Relaxed structures from a DFT study of these cases:
- an O vacancy near the interface of amorphous SiO2 on amorphous InGaZnO4 (model 2)
- an O vacancy with added 2 H near the interface of amorphous SiO2 on amorphous InGaZnO4 (model 2)

They can include metastable forms and reference structures, such as a clean host or a free molecule. Learned potentials proposed many of the starting structures, and made any amorphous part.

A periodic cell (Ga20H2In20O149Si35Zn20, charge +2), relaxed in r2SCAN:
246
Lattice="11 0 0 0 11 0 0 0 26.7144" pbc="T T T"
In 8.376 5.783 0.032
In 10.972 9.079 0.064
Zn 9.026 1.202 0.224
O 6.978 1.475 0.197
O 3.527 9.08 0.174
O 7.234 3.969 0.533
Zn 10.758 3.55 0.55
O 6.701 6.904 0.74
Zn 5.859 0.147 0.9
O 6.785 9.483 0.898
O 9.722 10.6 1.021
Ga 2.529 10.543 1.11
Zn 2.651 7.585 1.224
O 9.731 7.891 1.326
Zn 2.41 2.546 1.678
O 3.939 6.25 1.674
O 4.215 0.106 1.784
O 9.595 2.468 1.807
O 1.436 9.2 1.827
O 1.083 4.105 1.939
O 9.08 5.377 2.047
O 1.615 0.88 2.186
Zn 10.712 6.609 2.308
In 8.465 9.28 2.27
Zn 10.565 0.745 2.446
In 7.894 3.458 2.543
In 5.704 6.665 2.569
O 3.48 3.301 3.047
O 1.473 6.848 2.967
In 2.817 5.244 3.141
O 6.632 2.063 3.446
Ga 4.548 10.28 3.427
O 7.431 7.665 3.453
O 6.764 5.08 3.632
Ga 1.632 8.619 3.633
O 8.922 10.836 3.596
In 0.073 3.595 3.651
O 3.543 8.758 3.706
Ga 8.492 6.037 3.766
O 6.343 10.204 3.753
Zn 4.812 2.374 4.015
Zn 1.895 0.865 4.276
O 0.127 1.673 4.298
O 9.186 4.097 4.309
O 4.43 6.216 4.404
O 10.034 6.802 4.407
O 3.833 0.617 4.505
Ga 7.348 0.669 4.452
O 0.928 10.03 4.647
O 1.509 4.633 5.084
Zn 6.864 8.687 5.088
Zn 10.108 0.095 5.168
Ga 5.751 5.119 5.298
Ga 3.717 7.668 5.429
O 1.806 7.796 5.548
O 4.599 3.621 5.669
O 8.618 1.299 5.753
In 0.278 6.354 6.021
O 5.035 8.944 5.97
Ga 2.751 3.635 6.141
O 6.159 0.901 6.185
In 9.086 3.232 6.213
O 6.632 6.635 6.159
O 8.248 9.518 6.165
O 2.3 1.832 6.323
O 7.133 4.131 6.386
Ga 1.1 9.473 6.487
In 4.307 10.967 6.471
O 9.609 5.253 7.011
O 3.942 6.627 7.022
O 10.986 10.944 6.966
Zn 6.052 2.669 7.073
Zn 7.83 0.258 7.293
Ga 7.794 5.719 7.286
O 2.691 9.87 7.327
O 10.869 8.291 7.441
Ga 0.854 1.465 7.466
Zn 5.548 7.675 7.48
O 10.63 2.845 7.595
Ga 9.047 8.753 7.598
O 2.71 4.089 7.933
O 1.044 6.095 8.175
O 8.241 7.266 8.347
Ga 2.948 5.933 8.372
O 4.469 0.587 8.527
O 7.646 1.891 8.478
Zn 10.937 4.532 8.45
Zn 3.388 2.407 8.79
O 5.27 3.158 8.848
O 8.362 9.979 8.845
O 1.69 1.514 9.135
O 7.331 5.053 9.057
O 5.421 8.654 9.052
Ga 0.65 7.781 9.225
In 3.592 9.689 9.214
O 2.566 7.688 9.59
In 5.952 1.341 9.842
Ga 8.723 2.618 9.806
Ga 5.708 4.683 9.77
O 4.218 5.748 9.794
Ga 8.76 6.103 9.825
O 0.463 9.522 10.043
O 9.626 4.315 10.12
Zn 9.771 10.484 10.094
O 10.033 1.403 10.176
O 10.312 7.05 10.264
In 7.015 8.861 10.331
Ga 0.703 2.015 10.575
O 3.943 2.307 10.902
H 0.906 3.572 11.062
O 3.421 10.505 11.108
O 6.128 10.667 11.101
O 7.507 2.177 11.18
O 7.819 6.949 11.186
Ga 3.675 7.024 11.165
H 3.528 1.516 11.308
O 8.668 9.625 11.599
O 5.72 4.508 11.711
In 1.514 10.003 11.747
Zn 10.576 4.584 11.922
O 5.305 7.849 11.887
Ga 3.906 3.843 11.954
O 1.065 1.074 12.095
O 3.157 5.544 12.263
In 9.625 7.856 12.27
O 2.688 8.158 12.337
In 7.46 0.285 12.53
Zn 7.079 3.324 12.699
O 10.805 6.219 12.822
In 6.644 6.363 12.819
In 4.33 9.598 12.808
Zn 1.402 7.066 13.278
O 0.315 8.986 13.35
O 8.161 4.726 13.45
O 6.084 1.944 13.511
O 3.031 3.265 13.456
O 10.433 3.457 13.62
O 8.94 0.729 13.785
In 1.107 2.102 13.841
O 8.158 7.513 13.843
O 2.459 10.435 13.81
O 5.707 10.538 14.049
In 3.353 5.08 14.41
O 5.263 6.176 14.427
Si 1.138 9.844 14.511
Si 9.241 4.11 14.565
Si 5.614 1.028 14.761
O 0.167 0.093 14.916
Si 9.516 0.003 15.079
O 2.091 6.523 15.158
O 4.144 1.411 15.323
O 8.961 9.505 15.259
O 8.332 3.05 15.388
Si 8.167 8.113 15.353
O 4.016 8.211 15.578
O 1.706 2.626 15.656
O 9.87 5.066 15.726
Si 5.303 7.222 15.712
O 6.589 8.163 15.761
O 1.437 8.952 15.813
O 6.636 1.165 16.018
Si 2.519 7.798 16.113
Si 3.199 2.408 16.164
O 3.95 3.955 16.194
O 9.216 0.803 16.438
Si 8.021 1.882 16.47
O 8.867 7.266 16.513
O 5.109 6.223 16.966
Si 9.412 5.862 17.083
Si 4.684 4.747 17.476
O 3.101 1.932 17.678
O 2.606 7.551 17.678
O 5.943 3.892 17.91
O 8.25 5.074 17.88
O 8.017 2.442 17.977
O 10.568 6.193 18.16
O 0.704 0.791 18.424
Si 7.441 3.84 18.533
O 3.624 4.853 18.655
Si 1.97 1.776 18.817
O 1.367 3.206 19.258
Si 2.587 7.937 19.26
O 9.829 9.783 19.275
O 3.005 9.469 19.518
Si 10.82 0.054 19.587
Si 10.849 6.569 19.729
O 1.12 7.558 19.786
O 2.852 1.1 19.996
O 7.423 3.872 20.139
O 3.639 7.037 20.069
Si 3.793 5.442 20.171
O 9.898 1.142 20.378
O 9.67 7.433 20.442
O 0.125 5.17 20.515
Si 9.26 8.994 20.625
O 0.935 10.504 20.639
Si 2.532 10.623 20.567
Si 1.243 4 20.667
O 5.271 5.205 20.69
O 2.654 4.717 21.044
O 7.669 9.051 20.987
Si 6.519 4.456 21.361
Si 9.368 0.596 21.822
O 0.956 2.868 21.783
O 7.746 0.545 21.924
O 9.795 9.982 21.858
O 3.149 10.52 22.027
O 7.348 5.521 22.214
Si 7.206 10.02 22.238
O 5.907 3.266 22.262
O 5.613 9.895 22.325
O 10.02 1.523 22.97
Si 4.38 10.642 23.041
Si 0.444 2.276 23.186
O 4.864 1.137 23.392
O 9.614 4.996 23.375
O 8.838 7.419 23.373
Si 8.26 5.899 23.489
Si 5.315 2.658 23.615
O 7.795 9.724 23.732
O 1.378 1.232 24.03
O 3.966 3.41 24.183
O 0.476 3.503 24.228
O 0.927 6.043 24.274
Si 8.856 8.683 24.386
O 3.888 9.965 24.416
Si 10.772 4.92 24.471
O 6.457 2.824 24.77
O 3.188 7.393 24.826
O 7.53 5.634 24.88
O 10.275 9.233 24.855
Si 2.031 6.407 25.397
Si 3.99 8.691 25.388
O 5.568 8.33 25.46
Si 1.203 1.287 25.649
Si 3.458 3.561 25.705
O 8.16 8.159 25.796
O 2.732 4.988 25.914
O 10.221 4.941 26.023
O 10.784 1.855 26.193
O 2.384 2.381 26.251
O 1.516 10.832 26.282
Si 6.352 2.923 26.381
Si 6.732 8.248 26.542
O 1.272 7.171 26.611
O 4.746 3.21 26.682

A periodic cell (Ga20H2In20O149Si35Zn20), relaxed in r2SCAN:
246
Lattice="11 0 0 0 11 0 0 0 26.7144" pbc="T T T"
In 10.978 9.031 0.047
O 6.978 1.465 0.141
In 8.417 5.815 0.106
O 3.512 9.047 0.147
Zn 9.015 1.158 0.225
O 7.238 3.971 0.529
Zn 10.721 3.513 0.612
O 6.704 6.923 0.732
O 6.778 9.498 0.893
Zn 5.885 0.191 0.968
O 9.73 10.538 0.978
Ga 2.527 10.519 1.091
Zn 2.645 7.562 1.236
O 9.703 7.785 1.25
Zn 2.348 2.543 1.734
O 3.939 6.233 1.672
O 4.21 0.067 1.768
O 9.527 2.404 1.777
O 1.418 9.177 1.798
O 1.016 4.068 2.01
O 1.602 0.844 2.145
O 9.072 5.322 2.097
In 8.475 9.224 2.247
Zn 10.546 0.727 2.44
Zn 10.686 6.575 2.357
In 7.881 3.441 2.569
In 5.7 6.665 2.573
O 1.471 6.843 2.942
O 3.518 3.318 2.986
In 2.815 5.239 3.164
O 6.593 2 3.346
O 7.45 7.644 3.438
Ga 4.547 10.266 3.429
O 8.93 10.813 3.528
O 6.73 5.071 3.634
Ga 1.62 8.605 3.625
O 3.527 8.754 3.676
O 6.344 10.189 3.745
In 0.043 3.618 3.794
Ga 8.47 5.987 3.828
Zn 4.813 2.39 4.02
Zn 1.9 0.833 4.24
O 0.148 1.644 4.253
Ga 7.354 0.661 4.399
O 9.12 4.075 4.4
O 4.416 6.247 4.408
O 10.039 6.768 4.402
O 3.835 0.625 4.467
O 0.904 10.023 4.614
Zn 10.078 0.096 5.143
O 1.534 4.655 5.076
Zn 6.874 8.678 5.093
Ga 5.723 5.161 5.318
Ga 3.707 7.7 5.435
O 1.799 7.803 5.538
O 8.608 1.329 5.647
O 4.582 3.635 5.633
O 5.009 8.999 5.946
Ga 2.756 3.636 6.12
In 0.254 6.364 6.063
O 6.641 6.744 6.128
O 8.274 9.576 6.099
O 6.144 0.979 6.21
O 2.359 1.817 6.301
In 8.979 3.231 6.388
O 7.035 4.25 6.416
In 4.295 0.035 6.465
Ga 1.083 9.493 6.461
O 10.971 10.975 6.937
O 3.967 6.656 7.032
O 9.551 5.32 7.105
Zn 6.057 2.731 7.176
Zn 7.81 0.382 7.265
Ga 7.737 5.814 7.322
O 2.671 9.915 7.284
Ga 0.872 1.491 7.398
O 10.803 2.979 7.443
O 10.855 8.319 7.423
Zn 5.541 7.764 7.478
Ga 9.038 8.849 7.565
O 2.772 4.095 7.907
O 7.953 2.259 8.17
O 1.062 6.114 8.185
Ga 2.962 5.932 8.361
O 8.192 7.409 8.371
O 4.444 0.64 8.545
Zn 10.899 4.579 8.499
Zn 3.397 2.426 8.727
O 8.346 10.134 8.781
O 5.337 3.15 8.985
O 5.389 8.751 9.047
O 1.69 1.497 9.081
O 7.302 5.176 9.099
Ga 0.658 7.831 9.205
In 3.523 9.739 9.19
O 2.572 7.745 9.574
Ga 8.66 2.725 9.787
Ga 8.761 6.21 9.821
Ga 5.707 4.721 9.91
O 4.121 5.69 9.855
O 0.5 9.605 9.98
Zn 9.806 10.559 10.01
In 5.662 1.349 10.121
O 9.985 1.499 10.154
O 9.625 4.365 10.234
O 10.332 7.124 10.261
In 7.04 8.948 10.26
Ga 0.687 1.988 10.496
H 1.348 3.61 10.867
O 3.785 2.37 10.959
O 7.441 2.167 11.117
Ga 3.642 7.095 11.129
O 3.393 10.624 11.082
O 7.869 7.104 11.19
H 3.349 1.55 11.293
O 6.077 10.634 11.267
O 8.719 9.746 11.538
Ga 2.86 3.886 11.657
In 1.498 10.053 11.742
O 5.896 4.724 11.769
O 5.25 7.875 11.852
O 1.012 1.139 12.066
Zn 10.066 4.697 12.171
O 2.969 5.654 12.245
In 9.638 7.966 12.271
O 2.665 8.25 12.331
In 7.58 0.346 12.507
Zn 6.955 3.388 12.669
In 4.382 9.686 12.72
In 6.62 6.462 12.751
O 10.742 6.302 12.887
Zn 1.448 6.987 13.191
O 0.27 9.087 13.323
O 2.704 3.339 13.395
O 8.281 4.646 13.474
O 6.232 1.878 13.552
O 10.434 3.367 13.719
O 8.135 7.553 13.845
O 2.401 10.548 13.819
O 8.967 0.684 13.901
In 1.061 2.01 13.922
O 5.649 10.498 14.144
In 3.487 5.045 14.287
O 5.305 6.204 14.437
Si 1.127 9.853 14.506
Si 9.249 3.998 14.666
Si 5.639 0.994 14.779
O 0.167 0.063 15.056
O 2.176 6.459 15.106
Si 9.522 10.952 15.192
O 4.172 1.503 15.258
Si 8.163 8.076 15.376
O 9.003 9.444 15.378
O 8.286 3.004 15.499
O 4.027 8.218 15.621
O 1.7 2.522 15.747
Si 5.312 7.236 15.727
O 1.439 8.882 15.749
O 9.907 4.948 15.818
O 6.601 8.169 15.824
O 6.594 1.112 16.1
Si 2.526 7.739 16.062
Si 3.216 2.41 16.175
O 3.948 3.968 16.177
O 8.832 7.154 16.501
O 9.18 0.747 16.55
Si 7.977 1.817 16.557
O 5.126 6.226 16.981
Si 9.426 5.798 17.118
Si 4.69 4.748 17.455
O 2.555 7.511 17.646
O 3.203 1.943 17.704
O 5.953 3.899 17.906
O 8.3 5.015 17.97
O 7.966 2.378 18.067
O 10.584 6.199 18.171
O 0.767 0.79 18.408
Si 7.427 3.805 18.577
O 3.645 4.835 18.655
Si 2.033 1.777 18.804
Si 2.588 7.925 19.212
O 9.872 9.781 19.249
O 1.412 3.197 19.26
O 3.007 9.463 19.465
Si 10.863 0.056 19.558
Si 10.869 6.564 19.734
O 1.143 7.548 19.804
O 2.892 1.09 19.995
O 3.661 7.046 20.02
O 7.39 3.848 20.182
Si 3.808 5.454 20.155
O 9.936 1.147 20.339
O 9.693 7.438 20.444
O 0.137 5.157 20.513
Si 2.562 10.607 20.539
Si 9.29 9.003 20.601
O 0.964 10.503 20.623
Si 1.268 3.997 20.664
O 5.276 5.239 20.714
O 2.666 4.742 21.037
O 7.696 9.067 20.951
Si 6.489 4.444 21.395
Si 9.391 0.608 21.781
O 0.991 2.866 21.782
O 9.82 9.997 21.826
O 7.768 0.559 21.865
O 3.186 10.483 21.992
O 5.837 3.244 22.25
Si 7.236 10.035 22.206
O 7.321 5.474 22.282
O 5.645 9.896 22.303
O 10.031 1.535 22.932
Si 4.398 10.615 23.029
Si 0.458 2.273 23.181
O 4.872 1.107 23.407
O 9.612 5.008 23.402
O 8.789 7.426 23.355
Si 8.252 5.897 23.534
Si 5.291 2.641 23.626
O 7.841 9.764 23.692
O 1.377 1.222 24.022
O 3.934 3.373 24.186
O 0.467 3.493 24.222
O 0.932 6.018 24.273
Si 8.859 8.689 24.37
O 3.883 9.917 24.378
Si 10.771 4.906 24.5
O 6.452 2.853 24.748
O 3.206 7.353 24.799
O 10.305 9.18 24.817
O 7.563 5.661 24.944
Si 2.044 6.383 25.391
O 5.571 8.322 25.44
Si 3.989 8.659 25.375
Si 1.2 1.271 25.651
Si 3.45 3.533 25.721
O 8.146 8.223 25.776
O 2.736 4.967 25.915
O 10.233 4.915 26.049
O 10.779 1.835 26.184
O 2.374 2.364 26.25
O 1.527 10.808 26.248
Si 6.365 2.931 26.372
Si 6.726 8.267 26.537
O 1.288 7.16 26.589
O 4.755 3.194 26.667

A periodic cell (Ga20H2In20O149Si35Zn20, charge +1, net moment 1 μB), relaxed in r2SCAN:
246
Lattice="11 0 0 0 11 0 0 0 26.7144" pbc="T T T"
In 8.385 5.791 0.052
In 10.969 9.067 0.062
Zn 9.019 1.185 0.221
O 6.971 1.469 0.172
O 3.519 9.071 0.165
O 7.23 3.969 0.526
Zn 10.742 3.535 0.564
O 6.7 6.91 0.734
Zn 5.864 0.16 0.925
O 6.784 9.49 0.892
O 9.721 10.582 1.013
Ga 2.522 10.538 1.107
Zn 2.644 7.577 1.229
O 9.716 7.861 1.299
Zn 2.391 2.541 1.691
O 3.939 6.244 1.664
O 4.209 0.096 1.779
O 9.562 2.443 1.778
O 1.424 9.193 1.816
O 1.066 4.087 1.944
O 9.074 5.36 2.05
O 1.607 0.87 2.175
Zn 10.699 6.602 2.324
In 8.464 9.263 2.27
Zn 10.551 0.745 2.448
In 7.886 3.446 2.544
In 5.699 6.663 2.569
O 1.474 6.845 2.95
O 3.502 3.307 3.013
In 2.822 5.241 3.144
O 6.619 2.038 3.418
O 7.434 7.655 3.449
Ga 4.541 10.273 3.428
O 6.753 5.071 3.628
Ga 1.623 8.614 3.631
O 8.916 10.828 3.586
In 0.082 3.613 3.691
O 3.535 8.751 3.691
O 6.338 10.191 3.743
Ga 8.483 6.018 3.776
Zn 4.806 2.369 4.013
Zn 1.884 0.858 4.281
O 0.116 1.667 4.273
O 9.169 4.085 4.308
Ga 7.338 0.66 4.447
O 4.426 6.217 4.4
O 10.037 6.788 4.391
O 3.824 0.615 4.495
O 0.914 10.028 4.638
O 1.522 4.638 5.078
Zn 6.86 8.675 5.09
Zn 10.097 0.093 5.165
Ga 5.743 5.117 5.301
Ga 3.709 7.666 5.427
O 1.8 7.798 5.536
O 8.61 1.298 5.741
O 4.593 3.614 5.661
In 0.271 6.357 6.028
O 5.026 8.942 5.96
Ga 2.749 3.63 6.146
O 6.153 0.9 6.171
In 9.067 3.231 6.226
O 6.629 6.64 6.155
O 8.245 9.516 6.16
O 2.281 1.829 6.308
O 7.117 4.135 6.391
Ga 1.089 9.474 6.484
In 4.301 10.968 6.468
O 9.598 5.256 7.011
O 3.937 6.622 7.018
O 10.976 10.946 6.962
Zn 6.039 2.666 7.077
Zn 7.821 0.259 7.289
Ga 7.784 5.724 7.293
O 2.68 9.872 7.317
O 10.863 8.289 7.437
Ga 0.847 1.465 7.469
Zn 5.538 7.679 7.482
O 10.626 2.848 7.592
Ga 9.04 8.755 7.6
O 2.711 4.084 7.935
O 1.044 6.095 8.178
Ga 2.946 5.929 8.374
O 8.232 7.271 8.356
O 4.464 0.592 8.52
O 7.645 1.894 8.472
Zn 10.929 4.536 8.452
Zn 3.388 2.406 8.799
O 8.356 9.987 8.845
O 5.271 3.156 8.855
O 5.415 8.672 9.046
O 1.685 1.515 9.136
O 7.338 5.047 9.063
Ga 0.652 7.784 9.226
In 3.578 9.695 9.209
O 2.567 7.691 9.589
In 5.95 1.331 9.845
Ga 8.721 2.623 9.802
Ga 5.71 4.683 9.774
O 4.22 5.751 9.793
Ga 8.764 6.105 9.83
O 0.465 9.526 10.042
O 9.632 4.317 10.13
Zn 9.772 10.486 10.089
O 10.031 1.406 10.173
O 10.318 7.05 10.269
In 7.011 8.859 10.332
Ga 0.699 2.015 10.58
O 3.935 2.302 10.906
H 0.911 3.564 11.079
O 3.406 10.541 11.097
O 6.111 10.66 11.132
O 7.512 2.168 11.183
Ga 3.679 7.034 11.158
O 7.832 6.951 11.197
H 3.523 1.498 11.298
O 8.674 9.635 11.604
O 5.716 4.508 11.72
In 1.513 10.006 11.75
Zn 10.581 4.59 11.925
O 5.314 7.852 11.88
Ga 3.897 3.844 11.95
O 1.045 1.072 12.104
O 3.151 5.554 12.26
In 9.631 7.859 12.27
O 2.703 8.178 12.335
In 7.481 0.29 12.531
Zn 7.078 3.333 12.688
O 10.813 6.222 12.834
In 6.644 6.367 12.82
In 4.364 9.637 12.762
Zn 1.414 7.077 13.263
O 0.327 8.989 13.37
O 6.108 1.948 13.529
O 3.025 3.275 13.464
O 8.164 4.722 13.469
O 10.442 3.458 13.629
O 8.943 0.733 13.814
In 1.12 2.107 13.842
O 2.468 10.455 13.815
O 8.164 7.516 13.856
O 5.717 10.539 14.069
In 3.361 5.102 14.398
O 5.267 6.196 14.443
Si 1.155 9.856 14.519
Si 9.249 4.107 14.572
Si 5.631 1.03 14.77
O 0.176 0.096 14.935
Si 9.528 0.002 15.098
O 2.097 6.539 15.164
O 4.161 1.421 15.331
O 8.976 9.504 15.284
O 8.351 3.049 15.413
Si 8.176 8.114 15.363
O 4.027 8.223 15.622
O 1.712 2.616 15.669
O 9.881 5.064 15.736
Si 5.313 7.234 15.73
O 6.602 8.17 15.787
O 1.455 8.974 15.832
O 6.644 1.167 16.039
Si 2.524 7.807 16.122
Si 3.21 2.417 16.162
O 3.956 3.966 16.197
O 9.225 0.796 16.463
Si 8.033 1.878 16.484
O 8.873 7.265 16.526
O 5.129 6.229 16.985
Si 9.422 5.861 17.086
Si 4.694 4.751 17.475
O 3.119 1.945 17.682
O 2.589 7.542 17.69
O 5.95 3.893 17.917
O 8.265 5.074 17.895
O 8.024 2.44 17.994
O 10.58 6.192 18.165
O 0.716 0.794 18.419
Si 7.448 3.84 18.539
O 3.634 4.852 18.659
Si 1.981 1.782 18.809
O 1.372 3.208 19.256
Si 2.585 7.936 19.265
O 9.84 9.782 19.266
O 3.006 9.469 19.52
Si 10.827 0.057 19.577
Si 10.853 6.568 19.732
O 1.121 7.56 19.807
O 2.858 1.103 19.992
O 7.426 3.876 20.145
O 3.639 7.038 20.075
Si 3.797 5.444 20.172
O 9.9 1.143 20.365
O 9.668 7.434 20.438
O 0.128 5.169 20.519
Si 9.264 8.996 20.615
O 0.939 10.511 20.636
Si 2.536 10.628 20.564
Si 1.247 3.999 20.666
O 5.274 5.214 20.699
O 2.658 4.716 21.044
O 7.671 9.056 20.972
Si 6.517 4.454 21.366
Si 9.368 0.599 21.808
O 0.96 2.862 21.777
O 9.797 9.986 21.846
O 7.746 0.548 21.904
O 3.153 10.527 22.023
O 7.341 5.513 22.23
Si 7.208 10.023 22.225
O 5.896 3.257 22.251
O 5.615 9.895 22.312
O 10.017 1.527 22.956
Si 4.384 10.638 23.039
Si 0.444 2.273 23.181
O 4.876 1.129 23.396
O 9.614 5 23.377
O 8.829 7.424 23.365
Si 8.26 5.902 23.5
Si 5.314 2.656 23.613
O 7.802 9.734 23.715
O 1.373 1.226 24.02
O 3.959 3.4 24.173
O 0.474 3.501 24.218
O 0.927 6.037 24.267
Si 8.854 8.688 24.38
O 3.887 9.953 24.405
Si 10.772 4.916 24.475
O 6.46 2.838 24.757
O 3.192 7.385 24.811
O 10.278 9.227 24.843
O 7.541 5.646 24.894
Si 2.034 6.402 25.39
Si 3.988 8.683 25.386
O 5.566 8.328 25.453
Si 1.2 1.28 25.644
Si 3.454 3.551 25.7
O 8.152 8.179 25.785
O 2.734 4.982 25.902
O 10.223 4.932 26.024
O 10.779 1.847 26.177
O 2.38 2.375 26.237
O 1.519 10.825 26.268
Si 6.353 2.924 26.373
Si 6.728 8.255 26.54
O 1.276 7.17 26.598
O 4.746 3.203 26.666

A periodic cell (Ga20H2In20O149Si35Zn20, charge +2), relaxed in r2SCAN:
246
Lattice="11 0 0 0 11 0 0 0 26.7144" pbc="T T T"
In 10.986 9.048 0.043
In 8.397 5.785 0.062
Zn 9.02 1.184 0.223
O 6.985 1.466 0.184
O 3.537 9.063 0.16
O 7.25 3.96 0.539
Zn 10.746 3.532 0.594
O 6.717 6.904 0.74
Zn 5.864 0.149 0.899
O 6.779 9.475 0.901
O 9.729 10.565 0.981
Ga 2.542 10.525 1.085
Zn 2.662 7.576 1.224
O 9.738 7.836 1.295
Zn 2.378 2.562 1.696
O 3.945 6.245 1.686
O 4.218 0.09 1.777
O 9.579 2.44 1.83
O 1.442 9.19 1.812
O 1.042 4.102 2.003
O 1.606 0.866 2.142
O 9.083 5.351 2.091
In 8.487 9.249 2.239
Zn 10.718 6.576 2.318
Zn 10.568 0.73 2.418
In 7.899 3.467 2.569
In 5.714 6.675 2.568
O 1.475 6.848 2.975
O 3.47 3.305 3.051
In 2.817 5.248 3.16
O 6.615 2.058 3.405
O 7.452 7.673 3.446
Ga 4.56 10.294 3.434
O 8.956 10.833 3.537
O 6.756 5.097 3.642
Ga 1.631 8.616 3.622
In 0.04 3.601 3.741
O 3.541 8.779 3.701
Ga 8.49 6.026 3.808
O 6.355 10.226 3.764
Zn 4.823 2.412 4.036
Zn 1.925 0.825 4.172
O 0.207 1.667 4.321
Ga 7.391 0.684 4.38
O 9.155 4.092 4.409
O 4.43 6.262 4.409
O 10.04 6.796 4.427
O 3.836 0.643 4.485
O 0.926 10.032 4.621
Zn 10.113 0.125 5.14
O 1.518 4.657 5.103
Zn 6.876 8.706 5.087
Ga 5.742 5.18 5.312
Ga 3.722 7.723 5.427
O 1.806 7.816 5.561
O 8.616 1.333 5.659
O 4.595 3.67 5.656
In 0.271 6.367 6.047
O 5.02 9.025 5.962
Ga 2.769 3.675 6.138
O 6.649 6.752 6.136
O 8.263 9.593 6.121
O 6.135 1.002 6.258
O 2.458 1.85 6.435
In 9 3.236 6.379
O 7.063 4.258 6.409
In 4.288 0.063 6.482
Ga 1.103 9.501 6.463
O 10.994 10.986 6.939
O 3.972 6.686 7.024
O 9.574 5.321 7.112
Zn 6.074 2.756 7.175
Zn 7.808 0.381 7.26
Ga 7.76 5.819 7.306
O 2.682 9.929 7.315
Ga 0.893 1.495 7.405
O 10.858 8.343 7.435
O 10.801 2.966 7.477
Zn 5.556 7.775 7.469
Ga 9.043 8.857 7.567
O 2.768 4.141 7.933
O 7.959 2.258 8.178
O 1.063 6.136 8.175
Ga 2.97 5.98 8.356
O 8.202 7.41 8.361
Zn 10.932 4.586 8.486
O 4.452 0.635 8.585
Zn 3.385 2.423 8.673
O 8.345 10.132 8.793
O 5.322 3.165 8.983
O 1.693 1.497 9.104
O 7.314 5.172 9.08
O 5.403 8.731 9.055
Ga 0.647 7.84 9.199
In 3.553 9.731 9.206
O 2.56 7.756 9.573
Ga 8.666 2.724 9.788
O 4.185 5.77 9.81
Ga 8.756 6.211 9.807
Ga 5.716 4.738 9.893
O 0.468 9.603 10.006
Zn 9.777 10.56 10.043
In 5.659 1.39 10.128
O 9.979 1.498 10.2
O 9.629 4.36 10.222
O 10.325 7.116 10.25
In 7.037 8.955 10.266
Ga 0.695 1.927 10.523
H 1.324 3.595 10.879
O 3.773 2.36 10.979
O 7.426 2.182 11.101
Ga 3.652 7.066 11.134
O 3.399 10.566 11.109
O 7.852 7.102 11.168
O 6.085 10.663 11.204
H 3.352 1.53 11.306
O 8.684 9.728 11.548
Ga 2.807 3.816 11.701
O 5.918 4.729 11.738
In 1.497 10.017 11.746
O 5.245 7.883 11.873
O 1.046 1.118 12.098
Zn 10.06 4.687 12.154
O 2.997 5.583 12.211
In 9.622 7.954 12.268
O 2.647 8.181 12.323
In 7.51 0.317 12.54
Zn 6.952 3.387 12.667
In 6.625 6.449 12.748
In 4.317 9.622 12.799
O 10.731 6.29 12.858
Zn 1.429 6.953 13.211
O 0.256 9.062 13.293
O 2.655 3.315 13.434
O 8.264 4.667 13.433
O 6.183 1.894 13.526
O 10.4 3.381 13.697
O 8.98 0.693 13.829
O 8.128 7.54 13.824
O 2.419 10.448 13.816
In 0.988 2.009 13.956
O 5.675 10.513 14.081
In 3.471 5.009 14.304
O 5.282 6.17 14.398
Si 1.109 9.809 14.496
Si 9.216 4.023 14.649
Si 5.616 1.002 14.766
O 0.159 0.045 15.002
O 2.161 6.43 15.086
Si 9.505 10.961 15.14
O 4.14 1.464 15.247
O 8.954 9.465 15.313
O 8.241 3.015 15.445
Si 8.143 8.078 15.357
O 4 8.193 15.549
Si 5.286 7.208 15.693
O 1.393 8.831 15.732
O 1.671 2.479 15.765
O 9.869 4.972 15.793
O 6.57 8.147 15.77
O 6.59 1.11 16.064
Si 2.51 7.714 16.051
Si 3.192 2.372 16.186
O 3.925 3.934 16.163
O 9.182 0.778 16.483
Si 7.966 1.833 16.526
O 8.83 7.185 16.485
O 5.088 6.198 16.935
Si 9.398 5.816 17.112
Si 4.667 4.724 17.449
O 2.576 7.507 17.627
O 3.196 1.916 17.712
O 5.935 3.878 17.882
O 8.251 5.035 17.931
O 7.973 2.394 18.029
O 10.557 6.193 18.164
O 0.76 0.773 18.419
Si 7.412 3.809 18.558
O 3.627 4.826 18.644
Si 2.026 1.757 18.824
Si 2.591 7.917 19.204
O 1.412 3.183 19.264
O 9.858 9.776 19.262
O 3.004 9.454 19.457
Si 10.859 0.042 19.576
Si 10.861 6.556 19.73
O 1.14 7.533 19.771
O 2.888 1.073 20.012
O 3.663 7.035 20.006
Si 3.802 5.444 20.15
O 7.387 3.84 20.16
O 9.94 1.138 20.362
O 9.694 7.431 20.45
O 0.131 5.148 20.502
Si 2.558 10.585 20.547
Si 9.286 8.994 20.616
O 0.961 10.477 20.631
Si 1.264 3.992 20.663
O 5.272 5.218 20.693
O 2.66 4.738 21.035
O 7.694 9.054 20.973
Si 6.496 4.444 21.38
Si 9.394 0.598 21.802
O 0.986 2.872 21.793
O 9.819 9.984 21.845
O 7.771 0.55 21.897
O 3.179 10.45 22.002
O 7.336 5.488 22.245
Si 7.236 10.025 22.224
O 5.862 3.256 22.265
O 5.645 9.892 22.321
O 10.038 1.524 22.956
Si 4.395 10.616 23.029
Si 0.459 2.274 23.188
O 4.85 1.118 23.389
O 9.611 4.991 23.402
O 8.813 7.411 23.367
Si 8.253 5.888 23.511
Si 5.295 2.64 23.624
O 7.83 9.742 23.718
O 1.386 1.23 24.037
O 3.948 3.385 24.198
O 0.472 3.49 24.242
O 0.928 6.025 24.286
Si 8.866 8.678 24.375
O 3.899 9.937 24.401
Si 10.771 4.906 24.493
O 6.447 2.818 24.767
O 3.198 7.367 24.82
O 10.303 9.191 24.83
O 7.539 5.639 24.912
Si 2.04 6.389 25.401
Si 4 8.667 25.377
O 5.577 8.308 25.451
Si 1.205 1.28 25.658
Si 3.46 3.546 25.725
O 8.167 8.185 25.793
O 2.737 4.975 25.933
O 10.231 4.924 26.05
O 10.789 1.845 26.214
O 2.382 2.373 26.272
O 1.525 10.816 26.263
Si 6.361 2.921 26.383
Si 6.738 8.245 26.536
O 1.286 7.159 26.613
O 4.756 3.203 26.692
